Relaxed surfaces of HfSiO4 (I41/amd)

Miller indices refer to the conventional cell with roughly a = 6.6 Å, c = 6.0 Å. A slab's termination, or an adsorbate's site, needn't be the most stable one. Unless it was free, the lattice is the bulk crystal's, which may come from another functional.

A (100) slab with OH added as an adsorbate (HHf6O25Si6, net moment 1 μB), relaxed in r2SCAN with the first 22 atoms held:
38
Lattice="5.9717 0 0 0 6.582 0 0 0 24.0124" pbc="T T F"
O 0.5 1.646 6.298
O 5.471 4.937 6.298
O 4.111 0.461 7.341
Si 5.257 1.646 7.347
O 4.111 2.83 7.341
O 1.861 3.752 7.341
Si 0.715 4.937 7.347
O 1.861 6.121 7.341
Hf 2.174 1.646 7.52
Hf 3.798 4.937 7.52
O 0.262 1.646 8.697
O 5.71 4.937 8.697
O 2.625 1.646 9.545
O 3.347 4.937 9.545
O 4.783 0.424 10.756
Hf 0.703 1.646 10.756
Si 3.715 1.646 10.756
O 4.783 2.867 10.756
O 1.189 3.715 10.756
Si 2.257 4.937 10.756
Hf 5.269 4.937 10.756
O 1.189 6.158 10.756
O 2.629 1.651 11.968
O 3.341 4.933 11.968
O 0.272 1.653 12.828
O 5.699 4.924 12.816
Hf 2.167 1.654 14.032
Hf 3.771 4.944 13.982
O 4.104 0.445 14.095
Si 5.211 1.642 14.115
O 4.096 2.841 14.115
O 1.844 3.767 14.216
Si 0.689 4.945 14.169
O 1.82 6.138 14.158
O 0.393 1.72 15.243
O 5.442 4.949 15.22
O 2.387 1.444 16.23
H 1.948 2.173 16.698

A (100) slab with OH added as an adsorbate (HHf6O25Si6, net moment 1 μB), relaxed in r2SCAN with the first 22 atoms held:
38
Lattice="5.9717 0 0 0 6.582 0 0 0 24.0124" pbc="T T F"
O 0.5 1.646 6.298
O 5.471 4.937 6.298
O 4.111 0.461 7.341
Si 5.257 1.646 7.347
O 4.111 2.83 7.341
O 1.861 3.752 7.341
Si 0.715 4.937 7.347
O 1.861 6.121 7.341
Hf 2.174 1.646 7.52
Hf 3.798 4.937 7.52
O 0.262 1.646 8.697
O 5.71 4.937 8.697
O 2.625 1.646 9.545
O 3.347 4.937 9.545
O 4.783 0.424 10.756
Hf 0.703 1.646 10.756
Si 3.715 1.646 10.756
O 4.783 2.867 10.756
O 1.189 3.715 10.756
Si 2.257 4.937 10.756
Hf 5.269 4.937 10.756
O 1.189 6.158 10.756
O 2.635 1.647 11.98
O 3.343 4.939 11.968
O 0.272 1.63 12.8
O 5.697 4.947 12.818
Hf 3.767 4.955 13.982
O 4.108 0.438 14.09
Hf 2.158 1.642 14.06
Si 5.255 1.602 14.104
O 4.141 2.834 14.077
O 1.835 3.75 14.124
Si 0.691 4.929 14.17
O 1.841 6.116 14.221
O 0.408 1.623 15.232
O 5.44 4.925 15.216
O 3.085 2.229 15.989
H 3.847 1.776 16.388

A (100) slab with OH added as an adsorbate (HHf6O25Si6, net moment 1 μB), relaxed in r2SCAN with the first 22 atoms held:
38
Lattice="5.9717 0 0 0 6.582 0 0 0 24.0124" pbc="T T F"
O 0.5 1.646 6.298
O 5.471 4.937 6.298
O 4.111 0.461 7.341
Si 5.257 1.646 7.347
O 4.111 2.83 7.341
O 1.861 3.752 7.341
Si 0.715 4.937 7.347
O 1.861 6.121 7.341
Hf 2.174 1.646 7.52
Hf 3.798 4.937 7.52
O 0.262 1.646 8.697
O 5.71 4.937 8.697
O 2.625 1.646 9.545
O 3.347 4.937 9.545
O 4.783 0.424 10.756
Hf 0.703 1.646 10.756
Si 3.715 1.646 10.756
O 4.783 2.867 10.756
O 1.189 3.715 10.756
Si 2.257 4.937 10.756
Hf 5.269 4.937 10.756
O 1.189 6.158 10.756
O 2.683 1.645 12.013
O 3.327 4.936 11.982
O 0.499 1.644 12.78
O 5.62 4.935 12.823
Hf 2.113 1.645 14.048
O 1.794 3.755 14.128
Si 0.659 4.935 14.139
Hf 3.74 4.934 14.05
O 1.793 6.116 14.127
O 3.947 0.444 14.573
O 3.946 2.841 14.576
O 0.442 1.643 15.211
O 5.455 4.935 15.229
Si 4.811 1.642 15.329
O 4.547 1.64 16.934
H 3.66 1.646 17.293
